Relaxed structures: amorphous SiO2/HfO2 with an oxide layer of 75% Be and 25% Nb

Each slab has the added oxide between SiO2 below and HfO2 above. Learned potentials melted, quenched and relaxed it. DFT then relaxed only its middle, for up to 12 steps.

A slab (Be6Hf24Nb2O107Si24), relaxed in r2SCAN:
163
Lattice="10.5 0 0 0 10.5 0 0 0 29" pbc="T T F"
O 2.996 5.014 5.475
O 5.246 6.572 5.815
O 5.366 3.873 5.876
Si 4.455 5.193 6.178
O 0.257 4.085 6.439
O 7.318 8.254 6.41
Si 1.819 4.564 6.542
O 7.016 1.911 6.614
O 10.146 8.079 6.764
Si 5.887 7.631 6.9
O 3.101 0.407 6.996
Si 5.922 2.995 7.136
O 2.465 3.141 7.064
O 1.563 6.036 7.206
Si 8.675 8.676 7.248
O 4.772 8.794 7.153
O 8.685 10.321 7.297
Si 8.118 1.306 7.648
Si 0.922 7.451 7.645
O 2.119 8.527 7.582
Si 3.167 1.871 7.744
Si 3.418 9.474 7.729
O 9.255 2.443 7.759
O 4.248 5.209 7.836
O 4.739 2.2 7.892
Si 10.026 3.853 7.893
O 6.521 4.073 8.227
O 9.201 5.213 8.293
O 6.17 6.789 8.274
Si 5.619 5.339 8.746
O 8.483 7.932 8.674
O 0.644 3.569 9.047
O 7.323 1.287 9.063
O 0.328 7.123 9.138
O 2.486 1.594 9.199
Si 9.276 6.598 9.192
O 3.622 9.763 9.332
O 9.344 0.215 10.075
Si 2.741 0.314 10.182
O 5.393 5.488 10.326
Si 7.785 0.572 10.412
O 8.693 6.23 10.625
Si 0.853 3.465 10.732
O 6.886 9.722 10.694
O 1.352 10.124 10.706
O 4.705 8.109 11.25
Si 10.354 10.318 11.275
O 3.669 0.734 11.443
O 1.593 2.184 11.441
O 9.852 3.317 11.372
O 1.783 4.675 11.389
Si 5.083 6.533 11.509
O 7.771 1.607 11.646
Si 6.067 8.866 11.77
O 9.719 8.939 11.816
O 6.659 7.181 12.018
Si 8.115 6.219 12.115
Si 2.851 1.754 12.422
Si 9.116 2.217 12.37
O 4.02 5.808 12.436
O 10.11 0.9 12.485
O 3.635 3.153 12.627
Si 2.895 4.616 12.638
O 7.563 4.85 12.617
O 9.171 6.874 13.126
O 6.04 9.597 13.167
Si 9.575 8.423 13.347
O 2.431 0.878 13.714
O 8.756 2.877 13.785
Be 8.22 4.333 13.899
O 0.529 8.677 13.978
O 2.293 4.783 14.105
O 8.374 9.083 14.182
Si 7 9.943 14.49
O 7.305 0.938 14.753
Nb 1.811 9.838 14.779
Be 7.841 2.317 15.181
O 8.311 5.121 15.191
O 6.466 3.386 15.446
O 2.975 8.604 15.364
Be 6.829 5.039 15.722
O 6.205 9.214 15.713
O 0.965 3.005 15.824
O 5.959 6.341 15.892
Nb 2.39 4.13 15.967
O 3.835 3.045 16.134
Be 6.476 7.741 16.122
O 0.871 10.359 16.184
O 8.77 2.77 16.436
Be 8.712 4.33 16.447
O 2.161 6.039 16.552
Be 2.839 7.582 16.618
Hf 5.758 2.946 17.21
O 7.115 4.702 17.445
O 4.004 0.422 17.539
O 6.535 1.069 17.624
Hf 10.482 2.588 17.596
O 9.716 4.745 17.608
O 4.236 7.789 17.612
O 6.893 7.939 17.648
O 1.712 8.142 17.686
O 9.735 7.971 17.82
Hf 5.626 9.784 17.847
O 9.426 0.763 17.858
O 4.586 4.56 17.918
Hf 0.526 6.349 18.046
O 1.704 3.989 18.063
Hf 5.711 6.241 18.078
Hf 0.411 9.818 18.224
O 1.357 1.271 18.375
Hf 3.095 0.844 19.23
Hf 8.014 1.117 19.212
O 6.993 2.917 19.226
Hf 3.157 4.541 19.32
Hf 8.29 4.522 19.257
Hf 3.043 8.013 19.321
Hf 8.294 8.02 19.264
O 7.106 9.772 19.334
O 7.132 6.239 19.535
O 1.893 6.266 19.483
O 9.581 2.815 19.586
O 1.878 9.673 19.642
O 3.957 2.669 19.686
O 9.685 6.212 19.728
O 4.46 9.633 19.695
O 4.4 6.285 19.758
O 9.626 9.623 19.805
O 3.196 0.978 21.404
O 8.447 0.979 21.393
O 3.197 4.457 21.402
O 8.447 4.456 21.394
O 3.209 7.967 21.399
O 8.46 7.967 21.389
O 0.477 0.969 21.599
O 5.724 0.969 21.599
O 0.477 4.462 21.6
O 5.726 4.462 21.598
O 0.487 7.965 21.59
O 5.735 7.966 21.587
Hf 4.608 2.716 21.89
Hf 9.86 2.715 21.883
Hf 4.621 6.215 21.881
Hf 9.873 6.213 21.876
Hf 4.62 9.716 21.883
Hf 9.873 9.716 21.875
Hf 1.95 0.967 22.99
Hf 7.203 0.968 22.982
Hf 1.952 4.462 22.989
Hf 7.204 4.462 22.982
Hf 1.958 7.964 22.983
Hf 7.21 7.965 22.975
O 8.505 6.214 23.345
O 8.505 9.719 23.344
O 0.803 2.715 23.413
O 3.246 2.718 23.371
O 6.055 2.717 23.411
O 8.497 2.717 23.362
O 0.813 6.218 23.407
O 3.254 6.215 23.353
O 6.065 6.22 23.403
O 0.813 9.712 23.406
O 3.254 9.718 23.355
O 6.066 9.713 23.405

A slab (Be6Hf24Nb2O107Si24), relaxed in r2SCAN:
163
Lattice="10.5 0 0 0 10.5 0 0 0 28" pbc="T T F"
O 10.183 8.895 5.083
O 0.717 1.18 5.306
O 10.373 3.712 5.432
O 9.416 6.224 5.354
O 7.665 4.291 5.703
O 4.187 0.811 5.801
O 5.076 3.48 5.846
Si 9.2 7.764 5.849
Si 0.645 10.102 5.778
O 7.568 8.087 5.902
O 2.205 9.547 5.934
O 2.51 2.918 5.982
Si 9.216 4.729 6.007
Si 0.905 2.618 6.108
O 4.89 8.663 6.256
Si 3.995 2.358 6.375
O 5.842 6.102 6.413
Si 6.223 4.49 6.451
Si 3.746 9.859 6.474
Si 6.169 7.696 6.711
O 10.27 10.38 7.111
O 9.73 7.758 7.383
O 9.373 4.705 7.638
O 0.59 2.769 7.728
O 4.166 2.169 7.995
O 6.368 3.982 7.979
Si 9.988 9.17 8.125
O 3.679 10.112 8.094
O 6.127 0.39 8.276
O 6.428 7.874 8.335
Si 10.389 3.931 8.65
O 0.977 9.071 8.745
Si 4.596 0.791 8.757
O 8.571 9.499 8.802
Si 7.48 0.161 9.206
O 8.261 1.559 9.236
O 1.284 4.636 9.197
O 2.53 6.899 9.303
Si 5.77 4.388 9.425
O 4.124 4.771 9.39
Si 2.62 5.341 9.791
Si 6.521 7.302 9.836
O 9.454 3.649 9.932
O 6.526 5.718 9.866
Si 1.819 8.247 9.902
O 4.138 0.965 10.281
O 6.581 3.284 10.345
Si 8.166 2.727 10.377
O 5.142 7.761 10.49
O 2.974 9.149 10.606
O 7.784 7.738 10.739
O 6.872 10.353 10.68
O 1.052 7.682 11.247
O 3.76 3.354 11.42
O 2.268 5.355 11.466
Si 4.184 8.511 11.494
Si 4.032 1.79 11.662
O 8.471 2.184 11.826
Si 6.199 0.146 12.111
Be 2.15 6.796 12.175
O 5.467 1.581 12.341
Si 8.157 7.332 12.28
O 5.004 9.597 12.343
O 8.352 5.726 12.384
O 3.558 7.432 12.53
Be 0.329 7.774 12.63
O 2.736 1.563 12.71
Hf 2.303 3.699 12.745
O 9.43 8.171 12.803
Be 8.005 1.903 13.236
Be 7.548 4.838 13.233
O 7.282 0.281 13.267
O 6.942 7.795 13.271
O 1.404 7.085 13.624
O 0.637 3.13 13.814
O 7.39 3.318 13.829
O 2.894 9.699 13.917
Be 2.831 0.776 14.179
O 3.351 4.033 14.335
Be 8.27 10.26 14.286
O 9.052 1.163 14.426
O 6.709 5.492 14.488
Nb 2.916 8.056 14.545
O 3.939 1.474 15.053
Nb 0.069 1.976 15.144
O 4.732 7.807 15.125
O 1.38 0.721 15.211
Si 6.801 4.011 15.191
Hf 6.68 7.505 15.174
O 8.048 9.202 15.342
Si 3.904 3.011 15.495
O 5.432 3.477 15.836
O 7.965 3.977 16.285
O 2.345 8.578 16.267
O 0.043 3.084 16.718
O 2.889 3.206 16.795
O 2.627 5.971 16.949
O 9.92 0.672 17.009
O 7.17 6.184 17.006
O 6.569 0.754 17.133
O 10.012 8.641 17.106
O 6.431 8.657 17.069
O 9.854 5.572 17.344
Hf 8.259 9.78 17.336
Hf 1.172 9.895 17.319
O 3.042 0.432 17.405
Hf 1.297 4.611 17.443
Hf 4.867 10.081 17.381
Si 8.293 4.943 17.619
O 8.295 3.401 18.542
O 4.488 8.465 18.479
Hf 10.046 2.014 18.592
Hf 3.116 2.085 18.618
O 4.864 3.046 18.647
Hf 3.012 7.082 18.561
Hf 6.409 7.223 18.62
Hf 10.034 7.295 18.623
Hf 6.572 2.104 18.667
O 1.369 8.395 18.739
O 8.231 8.393 18.843
O 1.359 3.199 18.897
O 1.101 0.646 19.027
O 4.927 0.583 19.106
O 8.34 0.747 19.06
O 8.172 5.843 19.104
O 1.242 5.868 19.102
O 4.788 6.023 19.09
O 3.024 1.809 20.735
O 6.523 1.807 20.735
O 10.029 1.811 20.736
O 3.022 7.059 20.733
O 6.526 7.055 20.731
O 10.034 7.061 20.734
O 3.02 4.531 20.931
O 6.522 4.529 20.928
O 10.024 4.532 20.928
O 3.025 9.782 20.934
O 6.524 9.779 20.929
O 10.026 9.782 20.933
Hf 1.275 0.397 21.221
Hf 4.773 0.395 21.22
Hf 8.273 0.394 21.22
Hf 1.272 5.648 21.217
Hf 4.771 5.643 21.213
Hf 8.272 5.644 21.216
Hf 3.019 3.059 22.32
Hf 6.52 3.057 22.32
Hf 10.023 3.061 22.32
Hf 3.024 8.307 22.32
Hf 6.524 8.305 22.318
Hf 10.026 8.31 22.322
O 1.273 1.767 22.693
O 4.771 1.762 22.693
O 8.269 1.762 22.691
O 1.269 4.209 22.747
O 4.772 4.203 22.741
O 8.271 4.205 22.742
O 1.273 7.015 22.694
O 4.775 7.01 22.687
O 8.274 7.012 22.687
O 4.775 9.452 22.745
O 8.272 9.454 22.746
O 1.276 9.457 22.75

A slab (Be6Hf24Nb2O107Si24), relaxed in r2SCAN:
163
Lattice="10.5 0 0 0 10.5 0 0 0 28" pbc="T T F"
O 1.71 0.561 5.115
O 2.025 3.406 5.242
O 2.77 6.049 5.505
O 9.518 6.581 5.494
O 8.828 3.955 5.553
O 4.935 7.755 5.618
O 2.35 8.626 5.622
O 10.242 9.147 5.588
Si 1.447 2 5.835
O 10.325 1.927 5.958
Si 1.227 9.735 5.958
O 7.623 1.511 6.063
Si 3.375 7.465 6.073
Si 2.111 4.739 6.218
O 7.717 8.217 6.169
Si 8.882 2.516 6.33
Si 9.522 5.212 6.337
Si 9.323 7.994 6.277
Si 6.15 8.318 6.589
O 0.576 4.932 6.717
O 5.924 9.937 6.681
Si 6.875 0.625 7.229
O 2.175 1.933 7.293
O 3.033 4.495 7.514
O 1.116 10.161 7.548
O 8.635 5.38 7.705
O 3.365 7.484 7.698
O 9.944 7.774 7.783
O 8.842 2.826 7.928
O 5.944 7.46 7.969
O 8.086 10.448 8.074
O 5.98 1.523 8.222
Si 1.67 0.915 8.445
Si 8.258 4.146 8.68
Si 4.543 7.228 8.788
O 6.67 3.954 8.903
O 0.194 1.378 8.996
Si 9.327 0.466 9.143
Si 3.405 4.438 9.077
Si 5.782 2.673 9.326
O 4.255 3.109 9.356
O 4.311 5.745 9.383
Si 9.887 8.018 9.366
O 2.717 0.509 9.55
O 9.931 9.586 9.7
O 0.779 7.324 9.8
O 2.172 4.27 10.126
O 4.637 8.162 10.102
O 8.882 4.311 10.166
O 8.553 1.231 10.327
O 8.732 7.484 10.399
O 6.617 9.935 10.357
O 6.174 2.078 10.78
Si 7.168 0.826 11.014
Si 5.365 9.203 11.087
Si 2.786 10.455 11.067
Si 1.348 7.623 11.28
O 2.142 8.999 11.251
O 4.343 10.396 11.412
Si 1.788 4.807 11.603
O 2.267 6.355 11.613
Si 9.107 4.391 11.789
O 0.252 4.481 11.957
Si 8.997 7.374 12.031
O 2.149 0.975 12.107
O 0.086 7.662 12.293
O 8.594 5.844 12.374
O 7.362 0.481 12.589
O 5.849 8.716 12.555
O 8.482 3.224 12.668
O 2.563 4.23 12.946
O 8.298 8.47 12.998
Si 7.075 9.492 13.351
Be 7.834 2.232 13.644
O 0.906 2.214 13.787
Be 3.531 5.191 13.82
Be 1.513 3.607 13.945
Nb 2.393 0.847 14.019
O 2.907 9.522 14.036
O 2.954 6.563 14.141
O 6.502 2.28 14.512
O 4.698 4.632 14.56
O 8.649 1.421 14.806
O 3.716 1.853 14.763
O 6.802 9.949 14.851
Nb 2.951 8.001 15.238
Be 7.094 0.952 15.321
O 1.233 3.991 15.404
O 1.256 0.508 15.535
Hf 10.319 2.031 15.508
Hf 5.114 3.139 15.585
O 1.395 8.463 16.11
O 4.457 8.551 16.175
O 6.364 1.088 16.895
O 9.617 3.308 16.928
O 2.845 6.311 16.922
O 7.119 6.265 17.066
O 10.148 0.865 17.238
Hf 1.63 4.709 17.176
O 3.65 3.593 17.287
O 6.355 3.755 17.34
O 10.268 5.795 17.315
O 3.241 0.36 17.441
Hf 5.225 9.925 17.451
Hf 1.182 10 17.456
Hf 8.357 4.797 17.596
O 7.115 9.077 18.026
O 9.776 8.953 18.127
Be 4.951 4.242 18.25
Be 8.474 9.794 18.287
O 1.4 3.106 18.476
Hf 3.204 1.966 18.714
Hf 6.635 2.1 18.741
Hf 3.253 7.094 18.72
Hf 6.6 7.213 18.66
Hf 10.447 7.187 18.75
O 4.824 8.332 18.748
O 1.7 8.379 18.718
Hf 10.064 2.128 18.756
O 4.969 5.724 19.03
O 8.403 0.638 19.146
O 8.342 3.312 19.073
O 5.102 0.582 19.183
O 1.376 0.695 19.213
O 1.571 5.813 19.202
O 8.484 6.146 19.203
O 4.928 3.059 19.284
O 3.217 1.778 20.849
O 10.211 1.782 20.844
O 3.226 7.026 20.845
O 6.732 7.033 20.849
O 10.216 7.028 20.84
O 6.717 1.785 20.855
O 3.222 4.499 21.045
O 10.221 4.499 21.041
O 3.224 9.751 21.037
O 6.722 9.755 21.044
O 10.219 9.754 21.034
O 6.721 4.505 21.052
Hf 1.47 0.366 21.323
Hf 4.972 0.369 21.335
Hf 8.47 0.373 21.329
Hf 1.471 5.612 21.327
Hf 4.972 5.617 21.334
Hf 8.474 5.621 21.331
Hf 3.218 3.028 22.437
Hf 6.719 3.035 22.441
Hf 10.218 3.029 22.433
Hf 3.224 8.28 22.427
Hf 6.727 8.283 22.433
Hf 10.222 8.281 22.423
O 1.463 1.732 22.798
O 4.965 1.735 22.811
O 8.47 1.74 22.807
O 1.472 6.985 22.793
O 4.977 6.986 22.804
O 8.482 6.989 22.806
O 1.473 9.426 22.848
O 1.469 4.176 22.861
O 4.966 4.178 22.865
O 8.471 4.183 22.862
O 4.972 9.426 22.857
O 8.475 9.433 22.855

A slab (Be6Hf24Nb2O107Si24), relaxed in r2SCAN:
163
Lattice="10.5 0 0 0 10.5 0 0 0 28" pbc="T T F"
O 8.546 9.016 5.021
O 9.991 1.163 5.218
O 8.214 6.169 5.251
O 1.482 3.083 5.647
O 9.409 3.753 5.664
O 6.736 4.058 5.847
Si 7.879 7.685 5.785
Si 9.007 10.452 5.773
O 2.165 5.665 5.93
O 6.249 7.796 5.94
O 7.59 0.715 5.99
Si 10.462 2.546 6.007
Si 8.198 4.75 6.094
O 3.49 7.952 6.234
O 4.088 3.887 6.267
Si 2.477 4.132 6.415
O 5.176 10.099 6.456
Si 4.969 8.501 6.678
Si 2.273 7.023 6.828
Si 5.566 3.624 6.896
O 0.841 7.789 6.878
Si 6.334 0.602 7.008
O 9.816 9.944 7.098
O 5.664 2.043 7.208
O 8.616 7.689 7.223
O 10.492 2.224 7.59
Si 10.016 8.405 7.599
O 8.33 4.993 7.711
O 2.137 4.033 8
O 5.89 4.426 8.294
O 4.992 8.235 8.267
O 6.987 0.029 8.373
O 2.608 6.528 8.353
O 1.481 0.455 8.851
Si 7.31 4.896 8.975
Si 0.452 1.725 9.054
Si 2.721 5.022 9.159
O 10.325 8.629 9.168
O 6.888 6.474 9.421
Si 5.692 7.608 9.604
O 3.842 3.967 9.797
Si 0.595 9.913 9.788
Si 6.415 0.123 9.947
Be 4.616 2.679 9.882
O 5.313 1.341 10
O 9.99 0.701 10.053
O 0.764 2.888 10.1
O 7.765 3.962 10.16
O 1.637 5.309 10.311
O 6.1 9.02 10.357
O 4.56 6.848 10.498
O 1.533 9.341 10.912
O 7.583 0.329 11.052
Si 0.862 4.161 11.126
O 9.903 4.764 11.449
Be 8.93 1.073 11.454
Si 8.495 3.992 11.64
O 8.753 2.494 12.067
Si 4.185 6.899 12.089
O 3.525 8.352 12.342
Si 1.997 8.865 12.389
O 1.625 3.72 12.476
O 3.175 5.748 12.519
O 7.55 4.891 12.607
O 9.471 0.085 12.658
O 7.883 7.572 12.784
O 5.53 6.649 12.924
Hf 7.598 9.535 12.867
O 1.006 7.742 12.954
Si 7.05 6.288 13.249
O 1.833 10.271 13.22
O 5.84 10.213 13.293
Si 2.624 4.564 13.473
O 3.815 3.659 14.035
Nb 0.283 0.394 14.079
O 1.77 5.231 14.707
O 1.001 1.879 14.905
Be 7.948 2.451 14.869
O 7.078 5.951 14.921
Hf 0.863 7.22 14.868
O 7.73 9.557 14.861
O 6.453 2.224 14.969
O 9.593 6.324 15.008
O 9.006 1.302 15.117
Hf 5.814 0.096 15.235
O 8.754 3.772 15.197
O 2.561 8.206 15.246
O 0.003 9.382 15.154
Si 8.524 5.328 15.607
O 4.609 6.466 15.64
Hf 4.689 3.051 15.695
O 4.215 1.224 15.876
O 4.901 9.042 16.027
Be 6.035 6.53 16.091
Si 3.853 7.816 16.09
Be 1.843 4.888 16.35
Hf 10.223 2.484 16.426
Hf 8.921 10.032 16.52
O 1.317 6.487 16.779
O 3.187 4.042 16.887
O 7.022 0.198 17.101
O 0.656 4.091 17.148
O 8.225 5.444 17.178
O 10.302 0.744 17.321
O 5.844 3.687 17.425
O 6.383 7.143 17.479
O 9.332 8.421 17.58
O 3.444 7.562 17.721
O 8.778 2.993 17.807
Nb 7.333 3.758 18.534
Be 0.475 4.896 18.455
Hf 8.322 7.082 18.604
Hf 1.465 7.226 18.557
O 4.467 1.622 18.682
Hf 6.075 0.256 18.832
Hf 3.603 3.804 18.841
Hf 2.875 0.353 18.923
O 10.135 6.154 18.868
Hf 5.08 7.403 18.971
O 4.486 9.519 18.987
O 1.88 5.271 19.211
O 4.557 5.485 19.215
O 2.038 2.109 19.308
O 1.71 9.127 19.257
O 6.917 2.059 19.384
O 7.196 5.497 19.415
O 6.92 8.796 19.355
O 3.155 0.265 20.961
O 8.408 0.267 20.97
O 3.154 3.769 20.963
O 8.405 3.77 20.97
O 3.156 7.267 20.961
O 8.407 7.266 20.968
O 0.628 0.272 21.16
O 5.88 0.274 21.16
O 0.626 3.771 21.158
O 5.879 3.773 21.161
O 0.629 7.271 21.16
O 5.88 7.273 21.162
Hf 1.742 2.023 21.445
Hf 1.743 5.521 21.446
Hf 1.744 9.021 21.446
Hf 6.994 2.023 21.452
Hf 6.995 5.522 21.454
Hf 6.995 9.023 21.453
Hf 4.407 0.271 22.546
Hf 4.407 3.771 22.547
Hf 4.407 7.271 22.547
Hf 9.66 0.271 22.553
Hf 9.66 3.771 22.552
Hf 9.659 7.271 22.552
O 3.112 2.02 22.916
O 8.364 2.023 22.925
O 3.114 5.523 22.917
O 8.365 5.523 22.928
O 3.114 9.019 22.919
O 8.366 9.019 22.927
O 0.305 2.022 22.974
O 5.553 2.022 22.974
O 0.307 5.52 22.972
O 5.554 5.521 22.975
O 0.306 9.023 22.973
O 5.554 9.024 22.974

A slab (Be6Hf24Nb2O107Si24), relaxed in r2SCAN:
163
Lattice="10.5 0 0 0 10.5 0 0 0 28" pbc="T T F"
O 1.194 2.421 5.086
O 9.444 0.815 5.445
O 3.773 2.955 5.511
O 1.853 4.984 5.468
O 1.628 7.661 5.564
O 5.391 8.342 5.72
O 7.312 9.922 5.744
Si 2.246 3.444 5.803
O 3.962 6.274 5.79
O 5.031 0.62 5.86
Si 0.433 1.247 5.907
O 1.341 10.381 5.864
O 9.752 8.802 6.034
Si 2.404 6.354 6.158
O 6.418 5.698 6.291
Si 0.856 8.887 6.302
Si 5.823 9.786 6.333
Si 8.786 10.09 6.297
Si 4.861 2.137 6.418
O 6.269 3.005 6.43
Si 5.295 6.881 6.433
Si 6.443 4.4 7.283
O 0.125 1.775 7.411
O 2.088 3.343 7.402
O 2.34 6.485 7.788
O 1.108 8.76 7.899
O 8.699 10.322 7.912
O 4.353 1.982 7.969
O 5.27 7.155 8.035
O 5.719 9.681 7.962
O 5.158 4.375 8.278
O 7.704 4.504 8.314
Si 0.986 2.712 8.391
Si 1.553 7.498 8.801
Si 5.941 8.342 8.891
O 0.121 3.906 9.038
Si 4.565 3.098 9.132
O 7.524 8.279 9.197
O 0.266 6.668 9.299
Si 8.363 9.69 9.361
O 1.532 1.664 9.485
O 3.31 3.657 9.991
Si 7.845 4.368 9.985
Si 0.134 5.219 9.999
O 2.521 7.921 9.996
O 7.452 0.288 10.094
O 5.554 2.32 10.135
O 5.076 8.674 10.207
O 9.643 9.266 10.311
O 8.018 2.82 10.408
O 9.124 5.187 10.579
Si 6.902 1.669 10.762
O 6.604 4.974 10.887
Si 3.864 7.856 10.869
O 1.377 5.147 11.046
Si 1.387 1.407 11.059
O 4.467 6.384 11.103
Si 2.525 4.013 11.387
O 2.488 0.285 11.466
O 10.414 0.892 11.489
Si 10.042 9.859 11.771
O 1.614 2.756 11.857
Si 5.846 6.001 11.869
O 6.806 7.295 12.184
O 6.652 1.343 12.284
O 3.459 8.485 12.299
O 3.488 4.295 12.576
O 0.826 9.212 12.657
Si 2.444 9.694 12.655
O 8.817 9.629 12.794
O 5.431 5.617 13.422
O 9.265 6.76 13.367
Be 7.042 0.515 13.465
Nb 7.899 8.057 13.553
Be 9.597 5.367 13.714
Be 4.09 4.793 13.816
O 6.437 9.585 13.9
O 2.927 10.183 14.096
O 9.661 4.026 14.233
O 10.494 0.791 14.483
O 7.651 1.504 14.591
Be 5.604 6.657 14.57
O 6.992 7.136 14.976
Hf 0.23 9.406 15.049
Hf 4.676 9.531 15.034
O 3.1 5.139 15.103
O 4.461 7.5 15.099
Hf 9.547 2.339 15.199
O 5.054 3.764 15.172
O 1.575 7.981 15.193
O 5.129 0.987 15.342
O 8.901 8.668 15.357
Nb 6.236 2.342 15.688
Si 3.716 4.048 16.182
Hf 2.797 6.944 16.285
O 3.006 2.657 16.533
O 7.967 2.773 16.619
O 0.364 2.388 16.747
O 3.423 9.735 16.723
O 5.96 9.229 16.782
Hf 7.616 7.96 16.91
O 0.677 10.085 16.907
O 1.34 5.976 17.101
Hf 2.344 0.907 17.257
O 6.78 6.012 17.32
O 4.056 4.993 17.441
O 5.644 2.491 17.531
O 9.083 6.606 17.605
Be 8.147 5.41 17.843
O 3.859 7.548 18.087
O 8.556 9.236 18.052
Hf 4.798 9.334 18.418
O 8.967 4.212 18.51
O 3.837 0.747 18.641
Hf 7.454 2.638 18.616
Hf 0.034 2.829 18.642
Hf 0.227 6.222 18.627
Hf 5.293 6.048 18.657
Hf 10.17 9.942 18.708
O 9.08 1.369 18.807
Be 5.021 1.687 18.805
O 1.202 1.052 19.029
O 6.221 7.909 19.096
O 0.76 8.092 19.117
O 6.356 0.97 19.223
O 1.112 4.423 19.22
O 6.412 4.373 19.237
O 5.088 2.686 20.803
O 10.338 2.688 20.802
O 5.087 6.189 20.802
O 10.337 6.189 20.8
O 5.087 9.687 20.801
O 10.337 9.69 20.8
O 2.366 2.68 20.998
O 7.616 2.682 20.999
O 2.366 6.179 20.997
O 7.616 6.18 21
O 2.365 9.681 20.997
O 7.615 9.681 20.997
Hf 1.252 0.931 21.286
Hf 6.502 0.93 21.285
Hf 1.253 4.43 21.286
Hf 6.503 4.432 21.287
Hf 1.253 7.931 21.284
Hf 6.503 7.931 21.286
Hf 3.838 2.68 22.388
Hf 9.089 2.681 22.387
Hf 3.838 6.18 22.387
Hf 9.089 6.181 22.386
Hf 3.839 9.679 22.386
Hf 9.089 9.68 22.386
O 2.693 0.929 22.812
O 5.134 0.932 22.758
O 7.944 0.93 22.81
O 10.384 0.935 22.759
O 2.693 4.429 22.812
O 5.133 4.435 22.759
O 7.943 4.43 22.814
O 10.384 4.436 22.756
O 2.693 7.929 22.81
O 5.134 7.935 22.759
O 7.944 7.93 22.811
O 10.384 7.936 22.757

A slab (Be6Hf24Nb2O107Si24), relaxed in r2SCAN:
163
Lattice="10.5 0 0 0 10.5 0 0 0 28" pbc="T T F"
O 4.05 3.231 5.266
O 6.595 4.036 5.339
O 1.349 4.02 5.519
O 7.47 6.649 5.529
O 6.12 1.372 5.676
O 3.249 5.728 5.749
O 5.039 7.69 5.684
Si 5.555 2.891 5.851
O 9.084 4.483 5.937
O 6.96 9.418 5.886
Si 2.902 4.169 5.999
Si 7.578 5.099 6.103
Si 6.583 7.89 6.165
O 8.576 0.774 6.357
Si 0.034 3.964 6.503
Si 3.808 7.034 6.513
Si 7.029 0.372 6.612
O 2.605 8.134 6.623
O 0.008 2.388 6.891
O 0.534 10.145 6.855
Si 9.966 0.881 7.167
O 5.448 2.96 7.457
Si 1.488 8.949 7.508
O 2.979 3.756 7.59
O 6.995 5.216 7.638
O 0.316 5.029 7.694
O 6.71 7.757 7.79
O 4.504 6.445 7.887
O 0.514 7.755 8.064
O 6.599 0.377 8.236
Si 4.164 3.02 8.414
Si 6.077 6.374 8.357
O 2.411 9.719 8.594
O 9.461 0.794 8.697
Si 0.559 6.25 8.705
O 3.743 1.508 8.822
O 1.372 1.639 9.346
Si 2.614 0.593 9.451
O 2.008 6.273 9.463
Si 6.706 0.185 9.866
Si 10.432 1.189 9.928
O 4.155 3.732 9.874
O 5.985 6.143 9.904
O 9.985 6.076 9.935
O 5.415 9.792 10.326
O 6.825 1.7 10.504
O 7.984 9.918 10.561
O 9.695 2.284 10.779
O 0.435 10.394 10.784
Si 2.42 6.791 10.942
O 3.106 0.2 10.959
Be 8.234 2.254 11.041
O 3.343 8.114 10.954
Si 4.147 9.496 11.297
Si 3.918 4.159 11.403
Si 6.318 5.787 11.414
Si 9.895 6.457 11.527
O 3.326 5.627 11.574
O 7.892 5.667 11.559
O 9.192 7.904 11.696
Be 6.342 2.694 11.843
O 5.525 4.355 11.827
O 1.049 6.863 11.883
Si 8.471 9.327 12.024
O 7.767 3.176 12.123
Be 8.528 4.436 12.171
O 5.717 6.986 12.281
O 2.991 3.253 12.382
Si 0.586 10.486 12.403
O 9.897 5.114 12.615
O 5.421 1.909 12.756
O 9.521 10.345 12.803
O 1.442 9.223 12.896
O 4.652 9.441 12.864
O 1.338 1.307 12.986
O 7.26 9.244 13.046
Si 2.299 2.439 13.618
Be 6.025 9.897 13.577
Nb 4.93 7.507 13.906
O 3.128 7.306 14.001
Nb 1.146 7.793 14.127
O 9.836 7.731 14.235
Si 5.244 1.822 14.315
O 8.677 2.975 14.522
O 3.586 1.945 14.594
Hf 9.99 4.455 14.705
O 5.445 5.869 14.678
O 6.057 0.469 14.772
O 1.436 3.177 14.792
O 5.823 8.57 15.166
O 5.932 2.966 15.272
O 8.64 5.739 15.284
O 1.127 5.985 15.265
Be 8.812 7.221 15.272
O 1.307 9.021 15.496
Hf 5.453 4.722 16.2
Hf 7.927 2.52 16.262
Hf 6.991 9.789 16.43
O 8.713 0.597 16.537
O 3.551 4.325 16.471
O 8.43 8.164 16.51
O 9.634 3.657 16.616
O 3.535 0.53 16.718
Hf 2.522 2.444 16.827
O 3.109 7.69 16.891
Hf 2.139 5.798 17.057
Hf 2.113 9.625 17.148
O 1.07 1.063 17.347
O 6.38 1.149 17.332
O 7.049 4.081 17.318
O 5.869 6.233 17.649
O 1.422 3.91 17.797
O 5.756 9.219 17.881
Be 7.16 5.437 18.015
O 0.361 6.263 17.961
Hf 9.486 7.787 18.228
O 0.437 9.199 18.193
Hf 4.758 0.621 18.334
Hf 9.794 0.577 18.25
Hf 4.519 7.594 18.34
Hf 10.062 4.327 18.37
O 3.521 2.246 18.603
O 9.011 2.422 18.735
O 8.457 5.899 18.73
O 3.238 6.064 18.812
O 3.385 9.449 18.826
O 8.491 9.51 18.804
O 4.574 0.686 20.444
O 9.823 0.687 20.438
O 4.572 4.183 20.445
O 9.821 4.184 20.44
O 4.569 7.681 20.439
O 9.819 7.682 20.433
O 2.044 0.686 20.638
O 7.291 0.682 20.635
O 2.042 4.184 20.639
O 7.291 4.181 20.638
O 2.038 7.684 20.628
O 7.289 7.683 20.627
Hf 3.158 2.436 20.929
Hf 8.407 2.433 20.922
Hf 3.155 5.935 20.923
Hf 8.405 5.933 20.917
Hf 3.155 9.433 20.92
Hf 8.405 9.432 20.915
Hf 0.569 0.682 22.026
Hf 5.82 0.68 22.029
Hf 0.567 4.184 22.028
Hf 5.819 4.182 22.03
Hf 0.566 7.683 22.02
Hf 5.819 7.681 22.023
O 4.521 2.436 22.409
O 6.964 2.43 22.449
O 9.77 2.435 22.4
O 1.711 5.936 22.447
O 4.52 5.936 22.4
O 6.963 5.934 22.444
O 9.768 5.938 22.396
O 1.713 9.43 22.445
O 4.521 9.431 22.395
O 6.965 9.429 22.445
O 9.771 9.434 22.39
O 1.712 2.434 22.453
